Relaxed structures: Ta(110) on LaAlO3(10−14) (rhombohedral perovskite structure)

The metal film is strained to fit the substrate, and the learned potential PET-MAD placed it. DFT then relaxed the substrate's upper half and the film's two nearest planes, with the rest of the film rigid.

The substrate's slab alone (16 Al, 16 La and 48 O atoms), relaxed in r2SCAN+rVV10:
80
Lattice="-3.0925 4.3695 0 -12.3478 -8.7391 0 0 0 30.0489" pbc="T T F"
O -13.299 -7.357 5.5
O -11.366 -3.542 5.5
O -7.125 -2.988 5.5
O -5.192 0.827 5.5
La -12.354 -5.456 6.442
La -9.259 -3.283 6.442
La -6.18 -1.087 6.442
La -3.085 1.086 6.442
O -7.738 -5.425 6.476
O -13.868 -3.309 6.476
O -1.564 -1.055 6.476
O -7.694 1.06 6.476
Al -12.465 -8.553 6.59
Al -6.291 -4.184 6.59
Al -12.217 -2.357 6.59
Al -6.043 2.012 6.59
O -10.119 -5.405 7.612
O -8.467 -1.191 7.612
O -3.945 -1.035 7.612
O -2.293 3.178 7.612
O -12.986 -7.72 8.087
O -6.812 -3.35 8.087
O -11.604 -3.126 8.087
O -5.43 1.244 8.087
Al -13.883 -6.54 9.183
La -7.704 -5.452 9.212
O -12.399 -5.365 9.175
Al -10.79 -4.365 9.183
O -9.189 -3.355 9.175
La -13.882 -3.268 9.212
Al -7.709 -2.17 9.183
La -1.53 -1.082 9.212
O -6.225 -0.996 9.175
Al -4.616 0.005 9.183
O -3.015 1.014 9.175
La -7.708 1.101 9.212
O -10.058 -5.57 10.459
O -3.884 -1.201 10.459
O -8.604 -1.079 10.459
O -2.43 3.291 10.459
O -13.058 -7.511 10.608
O -11.431 -3.263 10.608
O -6.884 -3.141 10.608
O -5.257 1.106 10.608
Al -12.327 -8.717 11.883
La -12.328 -5.445 11.854
O -7.754 -5.357 11.891
Al -6.154 -4.348 11.883
O -13.81 -3.347 11.891
La -9.239 -3.262 11.854
Al -12.326 -2.173 11.883
La -6.154 -1.075 11.854
O -1.58 -0.988 11.891
O -7.636 1.023 11.891
La -3.065 1.108 11.854
Al -6.152 2.197 11.883
O -10.131 -5.362 12.978
O -8.431 -1.217 12.978
O -3.957 -0.992 12.978
O -2.257 3.152 12.978
O -12.998 -7.678 13.454
O -6.824 -3.308 13.454
O -11.569 -3.151 13.454
O -5.395 1.218 13.454
Al -13.993 -6.356 14.474
Al -10.653 -4.53 14.474
Al -7.82 -1.987 14.474
Al -4.479 -0.16 14.474
O -12.342 -5.404 14.587
La -7.685 -5.43 14.624
La -13.856 -3.258 14.623
O -9.206 -3.288 14.587
La -1.511 -1.061 14.624
O -6.168 -1.034 14.587
La -7.682 1.111 14.623
O -3.032 1.081 14.587
O -9.819 -5.725 15.565
O -14.843 -5.172 15.565
O -3.645 -1.356 15.565
O -8.67 -0.802 15.565

The strained film alone (44 Ta atoms), relaxed in r2SCAN+rVV10:
44
Lattice="-3.0925 4.3695 0 -12.3478 -8.7391 0 0 0 30.0489" pbc="T T F"
Ta -10.974 -7.202 17.666
Ta -13.502 -6.01 17.666
Ta -9.01 -5.215 17.666
Ta -11.538 -4.024 17.666
Ta -7.046 -3.229 17.666
Ta -9.574 -2.038 17.666
Ta -5.082 -1.243 17.666
Ta -7.611 -0.051 17.666
Ta -3.118 0.743 17.666
Ta -5.647 1.935 17.666
Ta -3.683 3.921 17.666
Ta -11.257 -5.613 19.974
Ta -13.785 -4.422 19.974
Ta -9.293 -3.627 19.974
Ta -4.801 -2.833 19.974
Ta -11.821 -2.436 19.974
Ta -7.329 -1.641 19.974
Ta -2.837 -0.847 19.974
Ta -9.857 -0.449 19.974
Ta -5.365 0.345 19.974
Ta -0.873 1.14 19.974
Ta -3.401 2.331 19.974
Ta -10.975 -7.204 22.318
Ta -13.503 -6.012 22.318
Ta -9.011 -5.217 22.318
Ta -11.54 -4.026 22.318
Ta -7.047 -3.231 22.318
Ta -9.576 -2.04 22.318
Ta -5.083 -1.245 22.318
Ta -7.612 -0.053 22.318
Ta -3.12 0.741 22.318
Ta -5.648 1.933 22.318
Ta -3.684 3.919 22.318
Ta -11.257 -5.615 24.649
Ta -13.786 -4.423 24.649
Ta -9.293 -3.629 24.649
Ta -4.801 -2.834 24.649
Ta -11.822 -2.437 24.649
Ta -7.33 -1.642 24.649
Ta -2.837 -0.848 24.649
Ta -9.858 -0.451 24.649
Ta -5.366 0.344 24.649
Ta -0.873 1.138 24.649
Ta -3.402 2.33 24.649
